Relaxed structures from a DFT study of interstitial H in Ge (Fd-3m); at the measured lattice

They can include metastable forms, forms that only their symmetry keeps from distorting, and reference structures, such as a clean host or a free molecule. Many lattices were held, and may come from another functional. Learned potentials proposed many of the starting structures, and made any amorphous part.

A supercell with the defect (64 Ge and 1 H atoms, charge +1), relaxed in r2SCAN:
65
Lattice="-11.3141 0.0001 0 -0.0001 11.3155 0 0 0 -11.3156" pbc="T T T"
Ge -10.354 0.481 -10.861
Ge -4.957 0.705 -10.607
Ge -7.758 3.547 -10.603
Ge -2.178 3.597 -10.634
Ge -10.603 6.377 -10.612
Ge -4.957 6.377 -10.613
Ge -7.747 9.161 -10.62
Ge -2.123 9.184 -10.59
H 0 1.412 -9.899
Ge -6.357 2.125 -9.195
Ge -9.191 4.961 -9.212
Ge -3.566 4.983 -9.183
Ge -6.357 7.767 -9.189
Ge -0.711 7.768 -9.19
Ge -9.136 10.547 -9.169
Ge -3.556 10.598 -9.199
Ge -0.96 2.348 -8.941
Ge -7.773 0.718 -7.782
Ge -4.962 3.544 -7.774
Ge -7.785 6.362 -7.78
Ge -2.134 6.374 -7.767
Ge -10.625 9.184 -7.778
Ge -4.962 9.188 -7.771
Ge -2.191 0.658 -7.711
Ge -10.582 3.597 -7.723
Ge -9.195 2.111 -6.359
Ge -6.371 4.957 -6.363
Ge -9.193 7.783 -6.37
Ge -3.545 7.787 -6.356
Ge -6.37 10.612 -6.366
Ge -3.568 2.14 -6.333
Ge -0.718 4.984 -6.334
Ge -0.702 10.598 -6.344
Ge -7.78 3.533 -4.957
Ge -7.777 9.187 -4.957
Ge -10.608 0.704 -4.944
Ge -4.962 0.694 -4.938
Ge -2.127 3.544 -4.939
Ge -10.602 6.377 -4.944
Ge -4.954 6.363 -4.947
Ge -2.13 9.187 -4.939
Ge -6.352 2.135 -3.549
Ge -0.706 2.125 -3.543
Ge -9.184 4.957 -3.548
Ge -3.538 4.957 -3.529
Ge -6.36 7.782 -3.54
Ge -0.712 7.767 -3.543
Ge -9.188 10.601 -3.548
Ge -3.534 10.612 -3.53
Ge -7.747 0.69 -2.153
Ge -10.596 9.161 -2.153
Ge -2.119 0.718 -2.127
Ge -10.612 3.547 -2.143
Ge -4.944 3.532 -2.121
Ge -7.769 6.358 -2.131
Ge -2.121 6.362 -2.116
Ge -4.943 9.187 -2.124
Ge -9.124 2.171 -0.775
Ge -0.732 10.547 -0.763
Ge -3.541 2.111 -0.705
Ge -6.352 4.957 -0.716
Ge -0.689 4.961 -0.709
Ge -9.18 7.77 -0.72
Ge -3.53 7.783 -0.706
Ge -6.352 10.601 -0.712

A supercell with the defect (64 Ge and 1 H atoms, charge +1), relaxed in HSE06:
65
Lattice="-11.3141 0.0001 0 -0.0001 11.3155 0 0 0 -11.3156" pbc="T T T"
Ge -10.354 0.48 -10.861
Ge -4.956 0.706 -10.608
Ge -7.761 3.545 -10.6
Ge -2.181 3.598 -10.634
Ge -10.605 6.373 -10.61
Ge -4.958 6.376 -10.613
Ge -7.748 9.161 -10.619
Ge -2.123 9.183 -10.594
H -0.001 1.412 -9.9
Ge -6.358 2.123 -9.194
Ge -9.191 4.961 -9.208
Ge -3.566 4.984 -9.183
Ge -6.356 7.768 -9.189
Ge -0.709 7.772 -9.192
Ge -9.133 10.546 -9.168
Ge -3.554 10.599 -9.202
Ge -0.96 2.349 -8.941
Ge -7.772 0.716 -7.779
Ge -4.96 3.541 -7.775
Ge -7.782 6.362 -7.778
Ge -2.131 6.373 -7.771
Ge -10.621 9.183 -7.778
Ge -4.958 9.188 -7.773
Ge -2.19 0.654 -7.711
Ge -10.582 3.598 -7.72
Ge -9.192 2.113 -6.359
Ge -6.367 4.956 -6.363
Ge -9.191 7.782 -6.368
Ge -3.541 7.785 -6.36
Ge -6.367 10.61 -6.365
Ge -3.565 2.137 -6.336
Ge -0.718 4.984 -6.334
Ge -0.698 10.599 -6.347
Ge -7.779 3.534 -4.953
Ge -7.777 9.189 -4.954
Ge -10.608 0.706 -4.944
Ge -4.961 0.696 -4.939
Ge -2.126 3.541 -4.941
Ge -10.603 6.376 -4.943
Ge -4.953 6.364 -4.948
Ge -2.128 9.188 -4.943
Ge -6.353 2.133 -3.547
Ge -0.707 2.123 -3.542
Ge -9.186 4.956 -3.544
Ge -3.538 4.955 -3.533
Ge -6.361 7.781 -3.539
Ge -0.712 7.769 -3.544
Ge -9.188 10.604 -3.546
Ge -3.535 10.61 -3.533
Ge -7.75 0.692 -2.151
Ge -10.597 9.161 -2.152
Ge -2.122 0.716 -2.128
Ge -10.616 3.545 -2.14
Ge -4.947 3.534 -2.121
Ge -7.773 6.359 -2.127
Ge -2.123 6.362 -2.119
Ge -4.947 9.189 -2.124
Ge -9.124 2.175 -0.776
Ge -0.733 10.547 -0.767
Ge -3.542 2.113 -0.708
Ge -6.356 4.956 -0.714
Ge -0.693 4.961 -0.709
Ge -9.184 7.772 -0.716
Ge -3.533 7.782 -0.709
Ge -6.354 10.604 -0.711

A supercell with the defect (64 Ge and 1 H atoms, charge +1), relaxed in PBEsol:
65
Lattice="-11.3141 0.0001 0 -0.0001 11.3155 0 0 0 -11.3156" pbc="T T T"
Ge -10.343 0.48 -10.872
Ge -4.956 0.706 -10.608
Ge -7.757 3.548 -10.6
Ge -2.181 3.598 -10.632
Ge -10.605 6.374 -10.611
Ge -4.957 6.377 -10.613
Ge -7.748 9.159 -10.619
Ge -2.122 9.184 -10.593
H 0 1.412 -9.899
Ge -6.358 2.123 -9.194
Ge -9.192 4.96 -9.209
Ge -3.566 4.985 -9.183
Ge -6.357 7.767 -9.19
Ge -0.709 7.771 -9.192
Ge -9.132 10.547 -9.171
Ge -3.557 10.597 -9.202
Ge -0.971 2.349 -8.931
Ge -7.773 0.716 -7.78
Ge -4.96 3.541 -7.776
Ge -7.783 6.361 -7.778
Ge -2.131 6.373 -7.77
Ge -10.622 9.184 -7.779
Ge -4.961 9.187 -7.772
Ge -2.194 0.647 -7.707
Ge -10.584 3.598 -7.72
Ge -9.193 2.113 -6.36
Ge -6.367 4.956 -6.364
Ge -9.191 7.784 -6.369
Ge -3.542 7.785 -6.359
Ge -6.368 10.611 -6.365
Ge -3.565 2.139 -6.336
Ge -0.717 4.985 -6.334
Ge -0.699 10.597 -6.343
Ge -7.779 3.534 -4.955
Ge -7.777 9.189 -4.954
Ge -10.608 0.706 -4.944
Ge -4.961 0.694 -4.939
Ge -2.125 3.542 -4.941
Ge -10.603 6.377 -4.944
Ge -4.953 6.364 -4.948
Ge -2.13 9.186 -4.94
Ge -6.353 2.134 -3.548
Ge -0.707 2.123 -3.543
Ge -9.184 4.958 -3.546
Ge -3.537 4.956 -3.533
Ge -6.361 7.781 -3.539
Ge -0.711 7.767 -3.543
Ge -9.189 10.603 -3.546
Ge -3.535 10.61 -3.532
Ge -7.75 0.69 -2.151
Ge -10.597 9.16 -2.153
Ge -2.121 0.716 -2.127
Ge -10.616 3.548 -2.143
Ge -4.946 3.534 -2.122
Ge -7.772 6.359 -2.128
Ge -2.123 6.361 -2.118
Ge -4.947 9.188 -2.123
Ge -9.12 2.182 -0.779
Ge -0.73 10.547 -0.767
Ge -3.541 2.113 -0.707
Ge -6.353 4.958 -0.715
Ge -0.692 4.96 -0.708
Ge -9.183 7.772 -0.717
Ge -3.531 7.784 -0.708
Ge -6.354 10.603 -0.71

A supercell with the defect (64 Ge and 1 H atoms, charge +1), relaxed in RPBE:
65
Lattice="-11.3141 0.0001 0 -0.0001 11.3155 0 0 0 -11.3156" pbc="T T T"
Ge -10.347 0.483 -10.869
Ge -4.957 0.706 -10.609
Ge -7.757 3.548 -10.599
Ge -2.179 3.596 -10.636
Ge -10.605 6.375 -10.611
Ge -4.956 6.378 -10.614
Ge -7.748 9.161 -10.618
Ge -2.122 9.184 -10.593
H 0 1.412 -9.899
Ge -6.357 2.123 -9.194
Ge -9.192 4.961 -9.21
Ge -3.566 4.983 -9.184
Ge -6.358 7.766 -9.188
Ge -0.71 7.77 -9.191
Ge -9.134 10.548 -9.167
Ge -3.557 10.596 -9.203
Ge -0.967 2.346 -8.934
Ge -7.773 0.717 -7.78
Ge -4.959 3.541 -7.777
Ge -7.783 6.361 -7.778
Ge -2.131 6.371 -7.77
Ge -10.623 9.184 -7.779
Ge -4.96 9.187 -7.772
Ge -2.193 0.644 -7.708
Ge -10.581 3.597 -7.722
Ge -9.193 2.112 -6.359
Ge -6.367 4.955 -6.364
Ge -9.191 7.784 -6.369
Ge -3.542 7.785 -6.359
Ge -6.368 10.611 -6.365
Ge -3.564 2.137 -6.336
Ge -0.716 4.984 -6.334
Ge -0.697 10.596 -6.343
Ge -7.779 3.534 -4.955
Ge -7.777 9.189 -4.954
Ge -10.607 0.706 -4.944
Ge -4.961 0.694 -4.939
Ge -2.125 3.541 -4.942
Ge -10.602 6.378 -4.944
Ge -4.953 6.364 -4.948
Ge -2.129 9.187 -4.941
Ge -6.353 2.134 -3.548
Ge -0.707 2.123 -3.543
Ge -9.185 4.958 -3.546
Ge -3.537 4.955 -3.533
Ge -6.361 7.781 -3.539
Ge -0.713 7.767 -3.543
Ge -9.19 10.604 -3.544
Ge -3.535 10.61 -3.532
Ge -7.75 0.692 -2.15
Ge -10.598 9.161 -2.152
Ge -2.121 0.717 -2.127
Ge -10.617 3.548 -2.144
Ge -4.946 3.534 -2.121
Ge -7.773 6.36 -2.127
Ge -2.123 6.361 -2.118
Ge -4.947 9.189 -2.123
Ge -9.121 2.185 -0.778
Ge -0.734 10.548 -0.765
Ge -3.541 2.112 -0.707
Ge -6.354 4.958 -0.715
Ge -0.691 4.961 -0.708
Ge -9.183 7.773 -0.716
Ge -3.531 7.784 -0.709
Ge -6.356 10.604 -0.71
